Relaxed structures from a DFT study of these cases:
- Ru in place of one Si atom in the top plane of the Ni/Si-terminated NiSi(111) surface; axes b < a < c
- Ru in place of one Si atom 0.3 Å below the Ni/Si-terminated NiSi(111) surface; axes b < a < c
- Ru in place of one Si atom 2.5 Å below the Ni/Si-terminated NiSi(111) surface; axes b < a < c
- Ru in place of one Si atom 4.9 Å below the Ni/Si-terminated NiSi(111) surface; axes b < a < c

They can include metastable forms, forms that only their symmetry keeps from distorting, and reference structures, such as a clean host or a free molecule. Many lattices were held, and may come from another functional. Learned potentials proposed many of the starting structures, and made any amorphous part.

A slab (36 Ni, 1 Ru and 39 Si atoms), relaxed in rev-vdW-DF2 with the first 26 atoms held:
76
Lattice="10.154 0 0 -0.47 7.5943 0 0 0 24.3" pbc="T T F"
Si 8.977 0.833 5.5
Si 3.665 4.63 5.5
Ni 1.128 0.699 5.714
Ni 5.97 4.496 5.714
Si 5.958 2.223 5.849
Si 0.646 6.02 5.849
Si 3.379 1.497 5.925
Si 8.221 5.294 5.925
Ni 8.209 3.022 6.06
Ni 2.897 6.819 6.06
Si 0.36 2.887 6.274
Si 5.202 6.684 6.274
Ni 7.278 0.711 7.01
Ni 1.966 4.508 7.01
Ni 4.285 3.147 7.279
Ni 9.127 6.944 7.279
Si 1.049 0.97 8.015
Si 5.891 4.768 8.015
Ni 3.354 0.836 8.229
Ni 8.196 4.633 8.229
Si 5.605 1.635 8.44
Si 8.184 2.361 8.365
Si 0.293 5.432 8.44
Si 2.872 6.158 8.365
Ni 0.281 3.159 8.575
Ni 5.123 6.956 8.575
Si 2.58 3.015 8.769
Si 7.43 6.826 8.785
Ni 4.186 4.644 9.527
Ni 9.508 0.861 9.567
Ni 6.496 3.305 9.792
Ni 1.176 7.084 9.823
Si 3.213 1.14 10.543
Si 8.091 4.947 10.525
Ni 5.556 0.994 10.683
Ni 0.243 4.798 10.792
Si 7.81 1.789 10.948
Si 0.24 2.509 10.931
Si 2.485 5.551 10.949
Si 5.059 6.32 10.851
Ni 2.444 3.302 11.084
Ni 7.319 7.11 11.111
Si 4.764 3.183 11.283
Si 9.642 6.983 11.349
Ni 6.357 4.811 12.013
Ni 1.567 1.025 12.176
Ni 3.37 7.207 12.21
Ni 8.684 3.484 12.288
Si 5.44 1.309 12.926
Ni 7.709 1.17 13.243
Si 0.114 5.062 13.215
Ni 2.446 4.978 13.265
Si 4.657 5.698 13.405
Si 9.944 1.937 13.483
Si 2.268 2.818 13.494
Si 7.147 6.481 13.463
Ni 4.643 3.429 13.572
Ni 9.405 7.248 13.583
Si 6.964 3.387 13.76
Si 1.682 7.041 13.937
Ni 3.566 1.207 14.09
Ni 8.499 5.036 14.665
Ni 5.289 7.429 14.744
Ni 0.597 3.466 15.077
Si 7.23 1.388 15.547
Ni 4.225 5.022 15.538
Ni 9.519 1.298 15.676
Ni 0.325 6.696 15.827
Si 4.722 1.903 15.886
Ni 6.369 3.526 15.907
Si 2.01 5.131 15.874
Si 1.632 1.364 15.973
Si 6.25 5.792 16.122
Ru 2.873 7.401 16.098
Si 8.65 3.349 16.241
Si 8.308 6.865 16.218

A slab (36 Ni, 1 Ru and 39 Si atoms), relaxed in rev-vdW-DF2 with the first 26 atoms held:
76
Lattice="10.154 0 0 -0.47 7.5943 0 0 0 24.3" pbc="T T F"
Si 8.977 0.833 5.5
Si 3.665 4.63 5.5
Ni 1.128 0.699 5.714
Ni 5.97 4.496 5.714
Si 5.958 2.223 5.849
Si 0.646 6.02 5.849
Si 3.379 1.497 5.925
Si 8.221 5.294 5.925
Ni 8.209 3.022 6.06
Ni 2.897 6.819 6.06
Si 0.36 2.887 6.274
Si 5.202 6.684 6.274
Ni 7.278 0.711 7.01
Ni 1.966 4.508 7.01
Ni 4.285 3.147 7.279
Ni 9.127 6.944 7.279
Si 1.049 0.97 8.015
Si 5.891 4.768 8.015
Ni 3.354 0.836 8.229
Ni 8.196 4.633 8.229
Si 5.605 1.635 8.44
Si 8.184 2.361 8.365
Si 0.293 5.432 8.44
Si 2.872 6.158 8.365
Ni 0.281 3.159 8.575
Ni 5.123 6.956 8.575
Si 2.584 3.025 8.785
Si 7.428 6.815 8.771
Ni 9.509 0.856 9.553
Ni 4.182 4.653 9.55
Ni 6.493 3.302 9.794
Ni 1.188 7.087 9.809
Si 3.242 1.145 10.522
Si 8.069 4.921 10.543
Ni 5.573 1.008 10.721
Ni 0.231 4.791 10.726
Si 7.834 1.794 10.936
Si 0.242 2.519 10.895
Si 5.044 6.323 10.894
Si 2.477 5.557 10.995
Ni 2.475 3.299 11.12
Ni 7.296 7.099 11.079
Si 4.784 3.182 11.298
Si 9.619 6.972 11.306
Ni 1.556 1.017 12.066
Ni 6.357 4.821 12.061
Ni 3.378 7.259 12.249
Ni 8.723 3.44 12.322
Si 5.435 1.294 13.005
Si 0.139 5.11 13.053
Ni 7.725 1.143 13.191
Ni 2.468 4.958 13.316
Si 7.205 6.465 13.414
Si 9.994 1.871 13.488
Si 2.348 2.7 13.539
Ni 4.649 3.452 13.553
Si 4.644 5.775 13.559
Ni 9.454 7.232 13.577
Si 6.976 3.369 13.8
Si 1.687 7.116 13.785
Ni 3.72 1.199 14.483
Ni 8.551 4.963 14.56
Ni 0.523 3.617 14.737
Ni 5.629 7.521 14.853
Si 7.688 1.453 15.528
Ni 0.524 6.198 15.584
Ru 3.326 6.418 15.614
Ni 9.998 1.188 15.753
Si 2.144 4.487 15.948
Si 8.365 6.798 15.853
Si 5.273 1.859 16.002
Ni 6.823 3.627 16.026
Ni 4.275 3.845 16.018
Si 2.093 0.581 16.086
Si 5.612 5.613 16.204
Si 9.093 3.361 16.351

A slab (36 Ni, 1 Ru and 39 Si atoms), relaxed in rev-vdW-DF2 with the first 26 atoms held:
76
Lattice="10.154 0 0 -0.47 7.5943 0 0 0 24.3" pbc="T T F"
Si 8.977 0.833 5.5
Si 3.665 4.63 5.5
Ni 1.128 0.699 5.714
Ni 5.97 4.496 5.714
Si 5.958 2.223 5.849
Si 0.646 6.02 5.849
Si 3.379 1.497 5.925
Si 8.221 5.294 5.925
Ni 8.209 3.022 6.06
Ni 2.897 6.819 6.06
Si 0.36 2.887 6.274
Si 5.202 6.684 6.274
Ni 7.278 0.711 7.01
Ni 1.966 4.508 7.01
Ni 4.285 3.147 7.279
Ni 9.127 6.944 7.279
Si 1.049 0.97 8.015
Si 5.891 4.768 8.015
Ni 3.354 0.836 8.229
Ni 8.196 4.633 8.229
Si 5.605 1.635 8.44
Si 8.184 2.361 8.365
Si 0.293 5.432 8.44
Si 2.872 6.158 8.365
Ni 0.281 3.159 8.575
Ni 5.123 6.956 8.575
Si 2.582 3.022 8.774
Si 7.432 6.82 8.781
Ni 4.184 4.651 9.536
Ni 9.506 0.857 9.562
Ni 6.508 3.296 9.796
Ni 1.175 7.087 9.815
Si 3.224 1.136 10.524
Si 8.1 4.928 10.53
Ni 5.541 0.999 10.696
Ni 0.254 4.805 10.801
Si 0.222 2.531 10.898
Si 5.068 6.323 10.868
Si 7.802 1.764 10.962
Si 2.504 5.576 10.952
Ni 2.469 3.305 11.096
Ni 7.319 7.087 11.094
Si 4.789 3.187 11.281
Si 9.629 6.974 11.346
Ni 1.54 1.024 12.064
Ni 6.398 4.823 12.051
Ni 8.683 3.459 12.294
Ni 3.353 7.259 12.284
Si 5.441 1.328 12.98
Ni 7.766 1.177 13.214
Ni 2.389 4.946 13.23
Si 0.054 5.084 13.19
Si 4.629 5.686 13.37
Si 9.996 1.933 13.477
Si 2.349 2.693 13.455
Si 7.265 6.482 13.484
Ni 4.624 3.454 13.557
Ni 9.509 7.265 13.612
Si 6.923 3.292 13.757
Si 1.636 7.111 13.858
Ni 3.714 1.182 14.471
Ni 5.39 7.381 14.591
Ni 8.441 4.81 14.668
Ni 0.722 3.608 14.869
Ru 8.275 0.104 15.586
Si 2.197 5.199 15.646
Ni 4.52 5.161 15.62
Ni 0.22 1.261 15.659
Si 8.646 2.653 15.802
Si 4.398 2.949 15.918
Ni 6.562 3.549 15.987
Si 2.196 2.152 16.144
Si 6.662 5.79 16.068
Ni 1.637 7.41 16.065
Si 3.879 7.289 16.338
Si 6.349 1.236 16.38

A slab (36 Ni, 1 Ru and 39 Si atoms), relaxed in rev-vdW-DF2 with the first 26 atoms held:
76
Lattice="10.154 0 0 -0.47 7.5943 0 0 0 24.3" pbc="T T F"
Si 8.977 0.833 5.5
Si 3.665 4.63 5.5
Ni 1.128 0.699 5.714
Ni 5.97 4.496 5.714
Si 5.958 2.223 5.849
Si 0.646 6.02 5.849
Si 3.379 1.497 5.925
Si 8.221 5.294 5.925
Ni 8.209 3.022 6.06
Ni 2.897 6.819 6.06
Si 0.36 2.887 6.274
Si 5.202 6.684 6.274
Ni 7.278 0.711 7.01
Ni 1.966 4.508 7.01
Ni 4.285 3.147 7.279
Ni 9.127 6.944 7.279
Si 1.049 0.97 8.015
Si 5.891 4.768 8.015
Ni 3.354 0.836 8.229
Ni 8.196 4.633 8.229
Si 5.605 1.635 8.44
Si 8.184 2.361 8.365
Si 0.293 5.432 8.44
Si 2.872 6.158 8.365
Ni 0.281 3.159 8.575
Ni 5.123 6.956 8.575
Si 2.581 3.026 8.774
Si 7.428 6.816 8.777
Ni 9.501 0.86 9.547
Ni 4.188 4.65 9.548
Ni 6.501 3.292 9.817
Ni 1.185 7.095 9.79
Si 3.226 1.151 10.522
Si 8.082 4.914 10.546
Ni 5.548 1.01 10.73
Ni 0.248 4.782 10.736
Si 0.201 2.521 10.911
Si 2.495 5.577 10.945
Si 5.054 6.327 10.888
Si 7.809 1.772 10.985
Ni 2.46 3.31 11.096
Ni 7.302 7.099 11.09
Si 4.783 3.186 11.312
Si 9.623 6.967 11.267
Ni 1.525 1.039 12.043
Ni 6.376 4.829 12.073
Ni 8.703 3.43 12.326
Ni 3.363 7.27 12.259
Si 5.427 1.301 13.058
Si 0.106 5.073 13.052
Ni 2.421 4.957 13.233
Ni 7.735 1.188 13.26
Si 2.324 2.704 13.43
Si 7.17 6.537 13.431
Si 4.658 5.772 13.482
Ni 9.552 7.221 13.486
Ni 4.618 3.489 13.58
Si 9.956 1.878 13.694
Si 6.939 3.315 13.795
Si 1.651 7.118 13.758
Ni 8.467 4.953 14.442
Ni 3.684 1.207 14.484
Ni 0.679 3.699 14.846
Ni 5.447 7.453 14.883
Ru 8.142 7.391 15.506
Si 2.134 5.246 15.633
Ni 4.485 5.19 15.708
Si 7.303 1.579 15.889
Si 4.346 2.947 15.931
Ni 1.217 7.447 15.898
Si 2.041 2.116 16.048
Ni 6.522 3.629 15.997
Ni 9.978 1.714 16.083
Si 8.87 3.642 16.244
Si 6.683 5.82 16.187
Si 3.501 7.219 16.186

A slab (36 Ni, 1 Ru and 39 Si atoms), relaxed in rev-vdW-DF2 with the first 26 atoms held:
76
Lattice="10.154 0 0 -0.47 7.5943 0 0 0 24.3" pbc="T T F"
Si 8.977 0.833 5.5
Si 3.665 4.63 5.5
Ni 1.128 0.699 5.714
Ni 5.97 4.496 5.714
Si 5.958 2.223 5.849
Si 0.646 6.02 5.849
Si 3.379 1.497 5.925
Si 8.221 5.294 5.925
Ni 8.209 3.022 6.06
Ni 2.897 6.819 6.06
Si 0.36 2.887 6.274
Si 5.202 6.684 6.274
Ni 7.278 0.711 7.01
Ni 1.966 4.508 7.01
Ni 4.285 3.147 7.279
Ni 9.127 6.944 7.279
Si 1.049 0.97 8.015
Si 5.891 4.768 8.015
Ni 3.354 0.836 8.229
Ni 8.196 4.633 8.229
Si 5.605 1.635 8.44
Si 8.184 2.361 8.365
Si 0.293 5.432 8.44
Si 2.872 6.158 8.365
Ni 0.281 3.159 8.575
Ni 5.123 6.956 8.575
Si 2.591 3.012 8.774
Si 7.423 6.819 8.773
Ni 9.496 0.858 9.536
Ni 4.199 4.669 9.569
Ni 6.475 3.299 9.799
Ni 1.192 7.09 9.795
Si 8.066 4.932 10.519
Si 3.255 1.086 10.569
Ni 0.238 4.79 10.689
Ni 5.568 1.012 10.813
Si 7.825 1.813 10.946
Si 0.238 2.516 10.877
Si 5.023 6.35 10.941
Ni 2.481 3.268 11.048
Si 2.485 5.576 10.954
Ni 7.306 7.113 11.086
Si 4.783 3.18 11.347
Si 9.621 6.981 11.275
Ni 1.504 0.973 12.031
Ni 6.37 4.828 12.037
Ni 8.744 3.499 12.28
Ni 3.303 7.202 12.424
Si 0.242 5.219 12.946
Ni 2.548 4.757 13.094
Ni 7.704 1.16 13.192
Si 5.394 1.252 13.164
Si 10.014 1.952 13.41
Si 2.497 2.499 13.392
Si 7.242 6.47 13.413
Si 4.698 5.741 13.533
Ni 9.4 7.308 13.52
Ni 4.709 3.464 13.648
Si 7.042 3.363 13.799
Ni 8.697 5.042 14.512
Ni 0.751 3.715 14.667
Ru 1.445 6.401 14.704
Ni 3.794 1.234 14.826
Ni 5.653 7.406 14.908
Si 2.813 4.614 15.435
Ni -0.068 1.443 15.622
Si 7.703 1.428 15.571
Ni 4.98 5.117 15.833
Si 4.99 2.804 15.949
Si 9.568 6.824 15.946
Si 2.092 2.373 16.046
Ni 7.042 3.69 16.025
Si 7.174 6.014 16.048
Si 3.511 6.889 15.972
Si 9.231 3.424 16.235
Ni 1.965 0.297 16.615

A slab (36 Ni, 1 Ru and 39 Si atoms), relaxed in rev-vdW-DF2 with the first 26 atoms held:
76
Lattice="10.154 0 0 -0.47 7.5943 0 0 0 24.3" pbc="T T F"
Si 8.977 0.833 5.5
Si 3.665 4.63 5.5
Ni 1.128 0.699 5.714
Ni 5.97 4.496 5.714
Si 5.958 2.223 5.849
Si 0.646 6.02 5.849
Si 3.379 1.497 5.925
Si 8.221 5.294 5.925
Ni 8.209 3.022 6.06
Ni 2.897 6.819 6.06
Si 0.36 2.887 6.274
Si 5.202 6.684 6.274
Ni 7.278 0.711 7.01
Ni 1.966 4.508 7.01
Ni 4.285 3.147 7.279
Ni 9.127 6.944 7.279
Si 1.049 0.97 8.015
Si 5.891 4.768 8.015
Ni 3.354 0.836 8.229
Ni 8.196 4.633 8.229
Si 5.605 1.635 8.44
Si 8.184 2.361 8.365
Si 0.293 5.432 8.44
Si 2.872 6.158 8.365
Ni 0.281 3.159 8.575
Ni 5.123 6.956 8.575
Si 2.588 3.034 8.78
Si 7.43 6.818 8.785
Ni 9.504 0.863 9.552
Ni 4.192 4.676 9.567
Ni 6.494 3.295 9.784
Ni 1.195 7.078 9.786
Si 3.241 1.124 10.533
Si 8.082 4.906 10.535
Ni 5.565 1.008 10.731
Ni 0.265 4.799 10.771
Si 0.228 2.538 10.883
Si 5.022 6.358 10.911
Si 7.821 1.8 10.971
Si 2.487 5.595 11.042
Ni 2.479 3.309 11.09
Ni 7.318 7.102 11.11
Si 4.776 3.164 11.269
Si 9.63 6.932 11.258
Ni 1.496 0.969 11.968
Ni 6.324 4.805 12.001
Ni 8.732 3.47 12.308
Ni 3.313 7.289 12.371
Si 5.491 1.294 13.024
Ni 7.726 1.144 13.248
Si 0.197 5.178 13.172
Ni 2.423 4.823 13.285
Si 10.034 1.88 13.404
Si 2.428 2.51 13.411
Si 7.125 6.42 13.416
Ni 9.236 7.215 13.448
Ni 4.671 3.485 13.519
Si 4.592 5.745 13.5
Si 6.975 3.32 13.785
Ru 1.497 7.301 14.263
Ni 3.943 1.327 14.576
Ni 8.545 4.911 14.559
Ni 0.777 3.486 14.866
Ni 5.554 7.39 14.871
Ni 9.992 1.166 15.544
Si 7.578 1.328 15.641
Si 2.133 5.225 15.592
Ni 4.579 5.149 15.738
Si 9.69 6.497 15.692
Si 4.735 2.918 15.88
Si 6.859 5.868 15.945
Si 2.087 1.678 15.96
Ni 6.866 3.596 16.029
Si 3.469 7.198 16.027
Si 9.105 3.231 16.212
Ni 1.343 7.15 16.843

A slab (36 Ni, 1 Ru and 39 Si atoms), relaxed in rev-vdW-DF2 with the first 26 atoms held:
76
Lattice="10.154 0 0 -0.47 7.5943 0 0 0 24.3" pbc="T T F"
Si 8.977 0.833 5.5
Si 3.665 4.63 5.5
Ni 1.128 0.699 5.714
Ni 5.97 4.496 5.714
Si 5.958 2.223 5.849
Si 0.646 6.02 5.849
Si 3.379 1.497 5.925
Si 8.221 5.294 5.925
Ni 8.209 3.022 6.06
Ni 2.897 6.819 6.06
Si 0.36 2.887 6.274
Si 5.202 6.684 6.274
Ni 7.278 0.711 7.01
Ni 1.966 4.508 7.01
Ni 4.285 3.147 7.279
Ni 9.127 6.944 7.279
Si 1.049 0.97 8.015
Si 5.891 4.768 8.015
Ni 3.354 0.836 8.229
Ni 8.196 4.633 8.229
Si 5.605 1.635 8.44
Si 8.184 2.361 8.365
Si 0.293 5.432 8.44
Si 2.872 6.158 8.365
Ni 0.281 3.159 8.575
Ni 5.123 6.956 8.575
Si 7.421 6.793 8.731
Si 2.57 3.012 8.753
Ni 9.471 0.827 9.474
Ni 4.156 4.622 9.525
Ni 6.528 3.301 9.805
Ni 1.107 7.097 9.837
Si 3.249 1.127 10.492
Si 8.146 5.049 10.596
Ni 5.509 0.993 10.724
Ni 0.235 4.717 10.751
Si 7.828 1.708 10.897
Si 0.228 2.396 10.879
Si 2.416 5.562 10.924
Si 4.922 6.269 10.892
Ni 7.014 7.053 10.944
Ni 2.454 3.293 11.047
Si 4.767 3.139 11.287
Ru 9.352 7.077 11.751
Ni 1.661 1.04 12.03
Ni 6.33 4.744 12.003
Ni 8.72 3.362 12.275
Ni 3.332 7.199 12.285
Si -0.018 5.153 13.038
Ni 7.774 1.003 13.117
Si 5.436 1.213 13.052
Ni 2.339 4.923 13.212
Si 7.349 6.338 13.311
Si 2.394 2.682 13.385
Si 4.65 5.667 13.443
Si 10.009 1.692 13.453
Ni 4.67 3.391 13.592
Si 6.995 3.219 13.723
Si 1.528 7.091 13.722
Ni 9.425 7.129 14.235
Ni 3.665 1.116 14.498
Ni 8.509 4.842 14.643
Ni 0.625 3.524 14.731
Ni 5.527 7.324 14.809
Si 7.55 1.264 15.555
Si 2.158 5.067 15.601
Ni 4.564 5.104 15.676
Ni 9.902 1.351 15.892
Si 4.367 2.875 15.94
Ni 6.603 3.488 15.902
Si 1.987 2.043 15.966
Si 6.852 5.816 15.98
Ni 1.272 7.3 15.954
Si 3.555 7.08 16.143
Si 8.881 3.289 16.253
Si 9.158 6.678 16.424
